Relaxed structures from a DFT study of the intrinsic stacking fault on (111) in a random zinc-blende Ga0.25Al0.75As alloy

They can include metastable forms and reference structures, such as a clean host or a free molecule. Learned potentials proposed many of the starting structures, and made any amorphous part.

The alloy (54 Al, 72 As and 18 Ga atoms), relaxed in r2SCAN:
144
Lattice="12.0447 -6.954 0 0 13.908 0 -2.0074 1.159 19.6967" pbc="T T T"
Al 2.008 -1.151 0.418
Al 6.026 -1.154 0.414
Al 10.042 -1.161 0.424
Ga 0.002 2.32 0.428
Ga 4.016 2.316 0.429
Al 8.027 2.315 0.421
Ga 2.008 5.791 0.428
Al 6.018 5.789 0.423
Al 10.034 5.797 0.42
Al 0.002 9.273 0.418
Al 4.013 9.273 0.415
Al 8.03 9.27 0.417
As 2.012 -1.156 2.886
As 6.023 -1.158 2.883
As 10.033 -1.156 2.89
As -0.003 2.32 2.894
As 4.015 2.316 2.895
As 8.031 2.317 2.889
As 2.005 5.796 2.894
As 6.022 5.789 2.889
As 10.037 5.795 2.886
As 0.002 9.276 2.886
As 4.016 9.272 2.884
As 8.026 9.27 2.886
Al 6.021 -3.474 3.705
Al 10.029 -3.474 3.706
Al 0.002 -0.001 3.704
Ga 4.023 0 3.715
Ga 8.022 0.002 3.716
Al 2.006 3.477 3.705
Ga 6.024 3.469 3.715
Al 10.038 3.477 3.707
Al -0.005 6.959 3.705
Al 4.016 6.953 3.704
Al 8.029 6.951 3.706
Al 2.013 10.434 3.705
As 10.037 -3.477 6.165
As -0.002 0.002 6.163
As 4.013 0.002 6.171
As 8.031 0.001 6.172
As 2.004 3.477 6.165
As 6.021 3.476 6.173
As 10.04 3.478 6.165
As 0 6.956 6.165
As 4.014 6.953 6.163
As 8.028 6.953 6.166
As 2.008 10.431 6.164
As 6.021 10.428 6.163
Al 10.034 -5.794 6.986
Ga 4.018 -2.317 6.984
Ga 8.025 -2.318 6.984
Al 2.004 1.159 6.985
Ga 6.024 1.155 6.986
Al 10.039 1.163 6.986
Al -0.002 4.64 6.985
Al 4.01 4.636 6.985
Al 8.033 4.632 6.984
Al 2.01 8.112 6.985
Al 6.021 8.111 6.985
Al 0.004 11.594 6.984
As 10.038 -5.795 9.445
As 4.018 -2.32 9.443
As 8.032 -2.32 9.445
As 2.01 1.16 9.443
As 6.022 1.159 9.448
As 10.041 1.159 9.444
As 0 4.634 9.443
As 4.017 4.634 9.444
As 8.031 4.636 9.442
As 2.008 8.112 9.444
As 6.023 8.111 9.443
As 0 11.588 9.443
Ga 2.009 -1.16 10.258
Al 6.025 -1.16 10.259
Al 10.038 -1.158 10.263
Al 0.003 2.317 10.265
Al 4.013 2.319 10.265
Ga 8.031 2.318 10.262
Ga 2.008 5.792 10.265
Al 6.024 5.794 10.264
Al 10.038 5.795 10.264
Al 0.002 9.272 10.265
Al 4.016 9.269 10.262
Al 8.028 9.269 10.26
As 8.03 -4.633 12.72
As 2.005 -1.158 12.72
As 6.021 -1.157 12.719
As 10.035 -1.16 12.722
As -0.003 2.318 12.723
As 4.017 2.317 12.723
As 8.027 2.317 12.724
As 2.008 5.798 12.725
As 6.02 5.794 12.721
As 10.037 5.797 12.721
As 0 9.273 12.723
As 4.011 9.273 12.72
Al 10.037 -3.475 13.545
Al 0.001 0.001 13.539
Al 4.01 -0.002 13.539
Al 8.028 -0.002 13.54
Ga 2.007 3.476 13.54
Al 6.022 3.479 13.542
Al 10.036 3.479 13.54
Al -0.003 6.954 13.54
Al 4.019 6.956 13.542
Ga 8.027 6.957 13.541
Al 2.007 10.435 13.538
Ga 6.02 10.431 13.541
As 6.024 -3.476 16
As 10.038 -3.477 16.002
As -0.001 0.002 15.997
As 4.017 0.001 15.997
As 8.032 0.001 15.999
As 2.008 3.477 16.001
As 6.025 3.475 16
As 10.037 3.475 15.998
As 0.003 6.952 16
As 4.012 6.952 15.999
As 8.03 6.955 16.001
As 2.008 10.429 15.997
Al 10.038 -5.794 16.826
Ga 4.011 -2.316 16.821
Al 8.031 -2.316 16.824
Ga 2.008 1.157 16.823
Al 6.024 1.157 16.827
Al 10.042 1.158 16.826
Al 0 4.634 16.824
Al 4.017 4.633 16.825
Al 8.032 4.637 16.824
Al 2.006 8.112 16.828
Al 6.019 8.112 16.822
Ga 0.004 11.592 16.823
As 10.035 -5.793 19.292
As 4.015 -2.317 19.291
As 8.03 -2.318 19.291
As 2.009 1.161 19.292
As 6.029 1.158 19.292
As 10.04 1.158 19.292
As 0.002 4.634 19.293
As 4.014 4.633 19.292
As 8.029 4.637 19.291
As 2.006 8.112 19.293
As 6.017 8.11 19.289
As 0 11.596 19.292

The alloy (54 Al, 72 As and 18 Ga atoms), relaxed in r2SCAN:
144
Lattice="12.0447 -6.954 0 0 13.908 0 0 -2.318 19.6952" pbc="T T T"
Al 8.032 -4.632 0.416
Ga 2.01 -1.158 0.423
Ga 6.023 -1.161 0.425
Al 10.033 -1.162 0.421
Al 0.002 2.317 0.423
Ga 4.015 2.315 0.425
Al 8.025 2.314 0.423
Al 12.042 2.32 0.418
Al 2.009 5.795 0.422
Al 6.021 5.795 0.42
Al 10.038 5.794 0.422
Al 4.018 9.278 0.419
As 8.03 -4.636 2.885
As 12.04 -4.633 2.89
As 2.005 -1.158 2.892
As 6.022 -1.161 2.893
As 10.038 -1.161 2.89
As 4.013 2.319 2.892
As 8.03 2.313 2.89
As 2.009 5.798 2.889
As 6.024 5.795 2.888
As 10.035 5.793 2.89
As 0.001 9.272 2.886
As 4.019 9.275 2.888
Al 12.038 -6.951 3.706
Ga 6.03 -3.477 3.715
Ga 10.029 -3.475 3.717
Al 4.013 0 3.704
Ga 8.03 -0.008 3.715
Al 2.003 3.48 3.706
Al 6.024 3.475 3.705
Al 10.038 3.473 3.708
Al 0 6.954 3.708
Al 4.02 6.956 3.707
Al 8.029 6.957 3.707
Al 2.01 10.431 3.705
As 6.022 -3.476 6.171
As 10.039 -3.478 6.172
As 0.001 -0.001 6.166
As 4.013 -0.001 6.164
As 8.029 -0.002 6.172
As 2.008 3.478 6.166
As 6.022 3.475 6.164
As 10.037 3.474 6.167
As 8.029 6.95 6.165
As 0.003 6.954 6.166
As 4.016 6.953 6.166
As 2.006 10.432 6.164
Ga 10.033 -5.796 6.985
Al 4.012 -2.318 6.984
Ga 8.031 -2.322 6.985
Al 2.007 1.162 6.984
Al 6.018 1.158 6.983
Al 10.04 1.154 6.985
Al 0.002 4.639 6.987
Al 4.017 4.634 6.987
Al 8.029 4.633 6.987
Al 12.042 4.636 6.987
Al 2.012 8.116 6.986
Ga 6.025 8.114 6.985
As 10.038 -5.794 9.446
As 4.016 -2.315 9.441
As 8.028 -2.315 9.447
As 2.006 1.16 9.442
As 6.024 1.16 9.442
As 10.038 1.162 9.443
As 0.002 4.638 9.444
As 4.014 4.639 9.445
As 8.029 4.636 9.444
As 2.006 8.114 9.444
As 6.024 8.113 9.444
As 0 11.592 9.446
Al 8.031 -4.635 10.259
Al 2.01 -1.158 10.264
Al 6.019 -1.156 10.263
Ga 10.037 -1.158 10.262
Al 0 2.321 10.263
Ga 4.015 2.317 10.264
Al 8.03 2.319 10.264
Al 2.008 5.797 10.267
Al 6.023 5.794 10.263
Al 10.035 5.794 10.261
Al 0 9.274 10.265
Ga 4.016 9.273 10.258
As 8.029 -4.636 12.719
As 12.043 -4.639 12.721
As 2.005 -1.162 12.722
As 6.026 -1.162 12.721
As 10.037 -1.162 12.724
As 4.016 2.319 12.724
As 8.03 2.315 12.722
As 2.008 5.793 12.724
As 6.02 5.792 12.721
As 10.04 5.795 12.721
As 0.002 9.271 12.723
As 4.014 9.269 12.72
Al 6.019 -3.481 13.537
Al 10.036 -3.48 13.539
Al 0.001 0 13.544
Ga 4.016 -0.003 13.538
Al 8.03 0 13.541
Al 2.005 3.474 13.54
Al 6.027 3.476 13.541
Ga 10.036 3.478 13.541
Al 0 6.954 13.54
Al 4.016 6.955 13.539
Ga 8.029 6.952 13.541
Al 2.01 10.43 13.539
As 6.023 -3.475 15.995
As 10.036 -3.473 15.998
As -0.001 0.001 16
As 4.015 0.001 15.999
As 8.032 -0.001 15.998
As 2.008 3.477 15.999
As 6.02 3.476 15.999
As 10.038 3.48 16.001
As 0 6.954 15.999
As 4.014 6.953 15.997
As 8.029 6.955 16
As 2.007 10.433 15.997
Al 10.036 -5.791 16.821
Ga 4.015 -2.321 16.822
Al 8.027 -2.318 16.826
Al 2.008 1.157 16.823
Al 6.023 1.156 16.822
Al 10.038 1.161 16.823
Al 0.002 4.637 16.825
Al 4.014 4.636 16.826
Al 8.027 4.636 16.82
Ga 2.011 8.118 16.824
Ga 6.018 8.118 16.821
Al 0.003 11.591 16.825
As 10.041 -5.796 19.289
As 4.017 -2.319 19.292
As 8.028 -2.318 19.292
As 12.043 -2.319 19.292
As 2.008 1.158 19.291
As 6.022 1.158 19.291
As 10.033 1.159 19.291
As 4.015 4.639 19.292
As 8.03 4.637 19.289
As 2.008 8.114 19.293
As 6.023 8.115 19.29
As 0.001 11.59 19.292

The alloy (54 Al, 72 As and 18 Ga atoms), relaxed in r2SCAN:
144
Lattice="12.0447 -6.954 0 0 13.908 0 2.0074 1.159 19.6955" pbc="T T T"
Al 12.045 -4.637 0.421
Al 6.026 -1.153 0.418
Al 10.038 -1.154 0.419
Ga 4.017 2.319 0.425
Ga 8.03 2.319 0.431
Al 12.04 2.315 0.417
Al 2.009 5.794 0.424
Ga 6.023 5.791 0.428
Al 10.033 5.79 0.424
Al 4.018 9.272 0.417
Al 8.028 9.271 0.418
Al 2.005 12.751 0.416
As 12.042 -4.637 2.889
As 6.027 -1.156 2.887
As 10.038 -1.158 2.887
As 4.012 2.319 2.893
As 8.031 2.317 2.896
As 12.046 2.317 2.888
As 2.003 5.798 2.891
As 6.021 5.796 2.894
As 10.037 5.791 2.891
As 4.017 9.276 2.887
As 8.031 9.272 2.887
As 2.008 12.748 2.885
Al 10.037 -3.474 3.707
Al 4.017 -0.001 3.705
Ga 8.038 0 3.715
Ga 12.037 0.003 3.717
Al 2.001 3.48 3.707
Al 6.021 3.477 3.705
Ga 10.039 3.469 3.715
Al 4.01 6.958 3.706
Al 8.031 6.953 3.706
Al 12.045 6.951 3.707
Al 2.008 10.431 3.707
Al 6.027 10.434 3.707
As 10.037 -3.48 6.165
As 4.014 0.002 6.164
As 8.03 0.001 6.171
As 12.048 0.001 6.172
As 2.009 3.477 6.166
As 6.021 3.477 6.164
As 10.037 3.476 6.172
As 4.016 6.957 6.166
As 8.031 6.954 6.165
As 12.045 6.952 6.167
As 2.012 10.432 6.165
As 6.024 10.431 6.166
Ga 8.033 -2.316 6.985
Ga 12.041 -2.318 6.985
Al 2.005 1.16 6.987
Al 6.019 1.159 6.984
Ga 10.039 1.155 6.985
Al 4.014 4.64 6.984
Al 8.026 4.636 6.983
Al 12.048 4.632 6.984
Al 2.01 8.117 6.987
Al 6.025 8.112 6.987
Al 10.038 8.111 6.987
Al 4.02 11.593 6.986
As 8.03 -2.32 9.444
As 12.044 -2.32 9.446
As 2.005 1.158 9.446
As 6.021 1.159 9.441
As 10.033 1.159 9.447
As 4.012 4.634 9.442
As 8.03 4.634 9.442
As 12.044 4.636 9.443
As 2.008 8.113 9.444
As 6.02 8.113 9.445
As 10.035 8.111 9.444
As 4.012 11.588 9.444
Al 12.041 -4.639 10.261
Ga 6.022 -1.16 10.259
Al 10.037 -1.16 10.259
Al 4.016 2.317 10.264
Al 8.025 2.319 10.263
Ga 12.043 2.317 10.262
Al 2.006 5.796 10.263
Ga 6.021 5.792 10.264
Al 10.036 5.794 10.264
Al 4.014 9.272 10.267
Al 8.029 9.269 10.263
Al 2.006 12.749 10.265
As 12.049 -4.632 12.721
As 6.023 -1.159 12.72
As 10.038 -1.157 12.719
As 4.014 2.318 12.722
As 8.034 2.317 12.721
As 12.046 2.318 12.724
As 2.007 5.795 12.721
As 6.025 5.798 12.724
As 10.039 5.795 12.721
As 4.018 9.273 12.724
As 8.03 9.273 12.722
As 2.012 12.751 12.723
Ga 10.037 -3.477 13.542
Al 4.019 0.002 13.54
Al 8.027 -0.002 13.538
Al 12.045 -0.001 13.539
Al 2.01 3.479 13.545
Ga 6.024 3.476 13.538
Al 10.039 3.479 13.54
Al 4.014 6.953 13.539
Al 8.036 6.956 13.541
Ga 12.045 6.957 13.54
Al 2.009 10.433 13.539
Al 6.025 10.435 13.539
As 10.037 -3.478 16.001
As 4.014 0.001 15.998
As 8.03 0 15.996
As 12.043 0.002 15.998
As 2.006 3.477 16.001
As 6.022 3.478 15.999
As 10.038 3.476 15.997
As 4.015 6.953 15.998
As 8.027 6.951 15.998
As 12.045 6.955 16.001
As 2.005 10.43 15.998
As 6.021 10.427 15.998
Ga 8.025 -2.317 16.821
Al 12.043 -2.315 16.823
Al 2.007 1.16 16.825
Ga 6.023 1.158 16.822
Al 10.035 1.161 16.825
Al 4.015 4.634 16.824
Al 8.032 4.633 16.82
Al 12.043 4.636 16.823
Al 2.009 8.112 16.824
Al 6.023 8.11 16.827
Al 10.032 8.11 16.821
Ga 4.017 11.591 16.823
As 8.03 -2.315 19.291
As 12.044 -2.316 19.29
As 2.003 1.158 19.292
As 6.023 1.16 19.292
As 10.038 1.162 19.291
As 4.016 4.636 19.291
As 8.031 4.634 19.29
As 12.043 4.636 19.29
As 2.011 8.111 19.29
As 6.023 8.11 19.293
As 10.037 8.111 19.29
As 4.014 11.589 19.293

The alloy (54 Al, 72 As and 18 Ga atoms), relaxed in r2SCAN:
144
Lattice="12.0447 -6.954 0 0 13.908 0 0 -2.318 19.6952" pbc="T T T"
Al 10.036 -5.789 0.408
Al 4.018 -2.32 0.404
Al 8.028 -2.316 0.403
Al 12.04 -2.317 0.411
Ga 2.01 1.162 0.405
Ga 6.02 1.16 0.406
Al 10.035 1.161 0.409
Ga 4.015 4.631 0.407
Al 8.03 4.637 0.41
Al 2.007 8.111 0.407
Al 6.024 8.113 0.406
Al 0.002 11.592 0.408
As 10.036 -5.792 2.875
As 4.019 -2.32 2.873
As 8.029 -2.319 2.874
As 12.04 -2.319 2.877
As 2.01 1.157 2.875
As 6.023 1.158 2.876
As 10.036 1.158 2.876
As 4.014 4.637 2.876
As 8.031 4.641 2.876
As 2.005 8.112 2.875
As 6.024 8.116 2.874
As 0.001 11.59 2.875
Al 12.043 -6.951 3.698
Ga 6.028 -3.477 3.71
Ga 10.031 -3.477 3.71
Al 4.018 -0.004 3.696
Ga 8.029 -0.005 3.705
Al 12.041 -0.002 3.701
Al 2.005 3.476 3.696
Al 6.025 3.478 3.695
Al 10.036 3.477 3.701
Al 4.017 6.958 3.697
Al 8.03 6.962 3.701
Al 2.011 10.43 3.699
As 12.043 -6.952 6.167
As 6.021 -3.477 6.175
As 10.038 -3.478 6.175
As 4.013 -0.001 6.165
As 8.028 -0.002 6.172
As 2.008 3.478 6.166
As 6.024 3.476 6.164
As 10.036 3.476 6.169
As 0.003 6.954 6.168
As 4.018 6.954 6.167
As 8.029 6.953 6.169
As 2.007 10.432 6.167
Ga 10.032 -5.795 6.993
Al 4.012 -2.318 6.987
Ga 8.031 -2.322 6.991
Al 2.007 1.162 6.985
Al 6.017 1.158 6.984
Al 10.039 1.154 6.985
Al 0.002 4.638 6.988
Al 4.018 4.634 6.985
Al 8.029 4.635 6.987
Al 12.042 4.637 6.986
Al 2.012 8.115 6.987
Ga 6.025 8.114 6.993
As 4.015 -2.317 9.444
As 8.028 -2.318 9.45
As 2.007 1.157 9.444
As 6.023 1.158 9.444
As 10.037 1.16 9.444
As 0.003 4.635 9.446
As 4.014 4.636 9.445
As 8.029 4.634 9.445
As 2.006 8.111 9.445
As 6.023 8.111 9.449
As 0 11.59 9.446
As 10.039 -5.797 9.452
Al 8.031 -4.636 10.262
Al 2.009 -1.16 10.266
Al 6.019 -1.157 10.265
Ga 10.038 -1.159 10.263
Al 0.001 2.32 10.265
Ga 4.015 2.315 10.266
Al 8.03 2.317 10.265
Al 2.009 5.795 10.268
Al 6.022 5.791 10.265
Al 10.035 5.791 10.263
Al 0 9.273 10.266
Ga 4.014 9.271 10.262
As 8.029 -4.632 12.721
As 12.043 -4.635 12.723
As 2.005 -1.158 12.724
As 6.025 -1.158 12.722
As 10.037 -1.158 12.725
As 4.016 2.322 12.725
As 8.03 2.319 12.723
As 2.009 5.797 12.725
As 6.02 5.796 12.723
As 10.04 5.799 12.722
As 0.002 9.275 12.724
As 4.014 9.273 12.723
Al 6.018 -3.478 13.54
Al 10.036 -3.477 13.541
Al 0.001 0.003 13.546
Ga 4.015 0 13.539
Al 8.03 0.003 13.542
Al 2.005 3.477 13.542
Al 6.027 3.479 13.543
Ga 10.037 3.48 13.543
Al 0.001 6.957 13.541
Al 4.016 6.958 13.542
Ga 8.029 6.954 13.543
Al 2.01 10.433 13.542
As 6.022 -3.478 15.998
As 10.037 -3.476 16
As -0.001 -0.002 16.003
As 4.015 -0.002 16
As 8.032 -0.003 16.001
As 2.009 3.474 16.001
As 6.02 3.473 16.001
As 10.038 3.476 16.004
As 4.014 6.949 16.001
As 0 6.951 16
As 8.03 6.952 16.002
As 2.007 10.43 16.001
Al 10.036 -5.793 16.818
Ga 4.015 -2.321 16.819
Al 8.027 -2.319 16.821
Al 2.008 1.155 16.818
Al 6.023 1.153 16.817
Al 10.039 1.158 16.819
Al 0.002 4.634 16.821
Al 4.015 4.632 16.823
Al 8.027 4.633 16.816
Ga 2.011 8.114 16.82
Ga 6.019 8.114 16.816
Al 0.002 11.59 16.821
As 10.036 -5.793 19.276
As 4.015 -2.318 19.277
As 8.031 -2.317 19.277
As 2.004 1.162 19.277
As 6.024 1.16 19.276
As 10.038 1.161 19.278
As -0.001 4.636 19.279
As 4.016 4.637 19.279
As 8.031 4.636 19.276
As 12.042 4.637 19.278
As 2.009 8.114 19.28
As 6.023 8.113 19.277

The alloy (54 Al, 72 As and 18 Ga atoms), relaxed in r2SCAN:
144
Lattice="12.0447 -6.954 0 0 13.908 0 2.0074 1.159 19.6952" pbc="T T T"
Al 8.028 -2.315 0.407
Al 12.042 -2.316 0.41
Ga 2.01 1.161 0.405
Ga 6.021 1.16 0.407
Al 10.036 1.161 0.405
Ga 4.014 4.63 0.407
Al 8.031 4.634 0.41
Al 12.044 4.634 0.407
Al 2.003 8.109 0.407
Al 6.023 8.109 0.406
Al 10.036 8.115 0.409
Al 4.015 11.587 0.404
As 8.029 -2.317 2.874
As 12.043 -2.315 2.876
As 2.007 1.16 2.875
As 6.024 1.157 2.876
As 10.038 1.159 2.875
As 4.017 4.634 2.877
As 8.033 4.635 2.876
As 12.044 4.634 2.875
As 2.004 8.113 2.875
As 6.023 8.114 2.874
As 10.036 8.118 2.875
As 4.013 11.587 2.872
Al 10.036 -3.469 3.701
Al 4.016 -0.003 3.695
Ga 8.034 0 3.705
Ga 12.04 0.001 3.71
Al 2.006 3.481 3.697
Al 6.027 3.474 3.697
Ga 10.038 3.471 3.71
Al 4.013 6.954 3.696
Al 8.032 6.954 3.7
Al 12.042 6.953 3.697
Al 2.004 10.429 3.701
Al 6.024 10.434 3.7
As 10.037 -3.477 6.169
As 4.014 0.001 6.164
As 8.029 0 6.172
As 12.046 0 6.175
As 2.006 3.479 6.167
As 6.02 3.475 6.165
As 10.037 3.475 6.176
As 4.016 6.955 6.166
As 8.032 6.954 6.167
As 12.043 6.953 6.166
As 2.011 10.431 6.168
As 6.025 10.432 6.168
Ga 8.033 -2.315 6.993
Ga 12.04 -2.317 6.992
Al 2.005 1.16 6.985
Al 6.019 1.158 6.986
Ga 10.039 1.154 6.991
Al 4.014 4.639 6.985
Al 8.025 4.635 6.986
Al 12.048 4.633 6.985
Al 2.01 8.116 6.988
Al 6.025 8.112 6.986
Al 10.037 8.113 6.988
Al 4.02 11.593 6.987
As 8.032 -2.318 9.449
As 2.008 1.16 9.445
As 6.023 1.161 9.443
As 4.015 4.635 9.444
As 8.032 4.636 9.445
As 12.046 4.639 9.444
As 2.011 8.114 9.446
As 6.022 8.114 9.445
As 10.038 8.113 9.445
As 4.014 11.59 9.445
As 12.047 -2.319 9.451
As 10.036 1.16 9.45
Al 12.043 -4.639 10.263
Ga 6.022 -1.159 10.262
Al 10.039 -1.159 10.262
Al 4.017 2.318 10.266
Al 8.026 2.32 10.265
Ga 12.046 2.319 10.263
Al 2.009 5.797 10.265
Ga 6.022 5.793 10.266
Al 10.038 5.795 10.266
Al 4.017 9.273 10.268
Al 8.03 9.269 10.265
Al 2.008 12.751 10.267
As 12.046 -4.635 12.723
As 6.019 -1.161 12.723
As 10.035 -1.158 12.722
As 4.011 2.316 12.723
As 8.031 2.315 12.722
As 12.042 2.316 12.725
As 2.004 5.793 12.723
As 6.022 5.796 12.726
As 10.035 5.793 12.723
As 4.015 9.271 12.725
As 8.026 9.27 12.723
As 2.008 12.75 12.724
Ga 10.035 -3.479 13.544
Al 4.016 0 13.542
Al 8.024 -0.003 13.54
Al 12.043 -0.003 13.541
Al 2.008 3.478 13.546
Ga 6.022 3.475 13.539
Al 10.036 3.478 13.542
Al 4.011 6.952 13.541
Al 8.033 6.954 13.544
Ga 12.043 6.956 13.544
Al 2.007 10.432 13.541
Al 6.022 10.433 13.542
As 10.039 -3.476 16.003
As 4.016 0.002 16.001
As 8.031 0.002 15.999
As 12.046 0.004 16
As 2.008 3.478 16.003
As 6.024 3.478 16
As 10.041 3.477 16
As 4.018 6.954 16.001
As 8.03 6.953 16.002
As 12.047 6.957 16.004
As 2.009 10.431 15.999
As 6.024 10.429 16.001
Ga 8.027 -2.315 16.818
Al 12.045 -2.314 16.818
Al 2.011 1.161 16.821
Ga 6.024 1.159 16.819
Al 10.036 1.16 16.821
Al 4.017 4.634 16.818
Al 8.032 4.633 16.817
Al 12.048 4.637 16.818
Al 2.011 8.114 16.819
Al 6.023 8.111 16.823
Al 10.036 8.113 16.817
Ga 4.019 11.593 16.82
As 8.03 -2.32 19.279
As 12.043 -2.318 19.277
As 2.005 1.158 19.279
As 6.022 1.158 19.278
As 10.038 1.159 19.277
As 4.01 4.637 19.276
As 8.031 4.636 19.275
As 12.044 4.637 19.277
As 2.005 8.112 19.277
As 6.021 8.113 19.279
As 10.038 8.11 19.277
As 4.014 11.589 19.28

The alloy (54 Al, 72 As and 18 Ga atoms), relaxed in r2SCAN:
144
Lattice="12.0447 -6.954 0 0 13.908 0 -2.0074 1.159 19.6949" pbc="T T T"
Al 10.038 -5.793 0.409
Al 4.017 -2.318 0.403
Al 8.028 -2.315 0.406
Ga 2.014 1.16 0.406
Ga 6.019 1.161 0.405
Al 10.035 1.16 0.409
Al 0 4.636 0.41
Ga 4.018 4.628 0.408
Al 8.029 4.634 0.411
Al 2.008 8.11 0.407
Al 6.024 8.11 0.406
Al 0.002 11.59 0.407
As 10.037 -5.794 2.876
As 4.016 -2.316 2.872
As 8.029 -2.317 2.874
As 2.01 1.157 2.875
As 6.021 1.159 2.875
As 10.035 1.158 2.876
As 0.002 4.635 2.876
As 4.017 4.635 2.877
As 8.029 4.635 2.877
As 2.007 8.115 2.875
As 6.024 8.119 2.874
As -0.002 11.586 2.874
Al 6.022 -3.469 3.7
Al 10.036 -3.474 3.701
Ga 4.019 0 3.704
Ga 8.025 0 3.705
Al 2.011 3.474 3.697
Ga 6.021 3.472 3.705
Al 10.034 3.474 3.701
Al -0.001 6.953 3.7
Al 4.018 6.956 3.696
Al 8.027 6.953 3.701
Al 2.01 10.435 3.701
Al 0.001 13.905 3.696
As 6.021 -3.477 6.168
As 10.035 -3.474 6.169
As -0.001 0.002 6.165
As 4.014 0 6.172
As 8.03 0 6.172
As 2.005 3.476 6.166
As 6.021 3.474 6.173
As 10.04 3.477 6.168
As 0 6.956 6.168
As 4.017 6.953 6.164
As 8.028 6.953 6.169
As 2.01 10.432 6.169
Al 10.034 -5.793 6.986
Ga 4.018 -2.315 6.993
Ga 8.024 -2.316 6.992
Al 2.004 1.158 6.986
Ga 6.023 1.154 6.99
Al 10.038 1.162 6.988
Al -0.001 4.639 6.986
Al 4.01 4.635 6.985
Al 8.032 4.632 6.985
Al 2.011 8.112 6.986
Al 6.022 8.113 6.988
Al 0.004 11.593 6.987
As 10.036 -5.794 9.446
As 4.015 -2.318 9.45
As 2.007 1.161 9.443
As 6.02 1.16 9.449
As 10.039 1.16 9.445
As -0.001 4.635 9.444
As 4.015 4.636 9.444
As 8.029 4.638 9.444
As 2.006 8.114 9.445
As 6.021 8.113 9.445
As -0.003 11.589 9.445
As 8.03 -2.319 9.451
Ga 2.006 -1.159 10.262
Al 6.023 -1.159 10.262
Al 10.038 -1.157 10.265
Al 0.001 2.318 10.266
Al 4.011 2.321 10.265
Ga 8.03 2.319 10.263
Ga 2.007 5.793 10.266
Al 6.022 5.795 10.266
Al 10.037 5.796 10.266
Al 0.001 9.273 10.267
Al 4.014 9.269 10.265
Al 8.027 9.269 10.263
As 8.034 -4.635 12.722
As 6.023 -1.158 12.722
As 10.038 -1.161 12.723
As -0.001 2.316 12.723
As 4.02 2.315 12.722
As 8.031 2.316 12.725
As 2.011 5.797 12.725
As 6.024 5.793 12.723
As 10.041 5.795 12.724
As 0.003 9.271 12.725
As 4.014 9.27 12.724
As 2.008 12.747 12.723
Ga 6.023 -3.479 13.544
Al 10.04 -3.476 13.546
Al 0.004 0 13.542
Al 4.012 -0.003 13.54
Al 8.03 -0.003 13.541
Ga 2.009 3.475 13.539
Al 6.024 3.478 13.542
Al 10.039 3.478 13.541
Al -0.001 6.952 13.542
Al 4.021 6.954 13.543
Ga 8.03 6.956 13.544
Al 2.01 10.433 13.542
As 6.021 -3.476 16.002
As 10.035 -3.476 16.003
As -0.002 0.002 16
As 4.013 0.002 15.998
As 8.028 0.004 16
As 2.006 3.478 15.999
As 6.023 3.477 16
As 10.035 3.477 16
As -0.001 6.954 16.001
As 4.011 6.953 16.001
As 8.029 6.956 16.004
As 2.006 10.429 16.001
Al 10.038 -5.793 16.821
Ga 4.01 -2.315 16.817
Al 8.028 -2.314 16.819
Ga 2.006 1.159 16.818
Al 6.019 1.16 16.821
Al 10.038 1.16 16.821
Al -0.001 4.634 16.818
Al 4.014 4.633 16.816
Al 8.03 4.637 16.819
Al 2.006 8.111 16.823
Al 6.018 8.113 16.817
Ga 0.002 11.593 16.82
As 10.037 -5.795 19.279
As 4.016 -2.32 19.278
As 8.029 -2.317 19.277
As 2.009 1.158 19.276
As 6.023 1.16 19.277
As 10.037 1.158 19.279
As -0.001 4.637 19.276
As 4.018 4.636 19.275
As 8.031 4.637 19.278
As 2.009 8.111 19.279
As 6.025 8.11 19.277
As 0.002 11.589 19.28
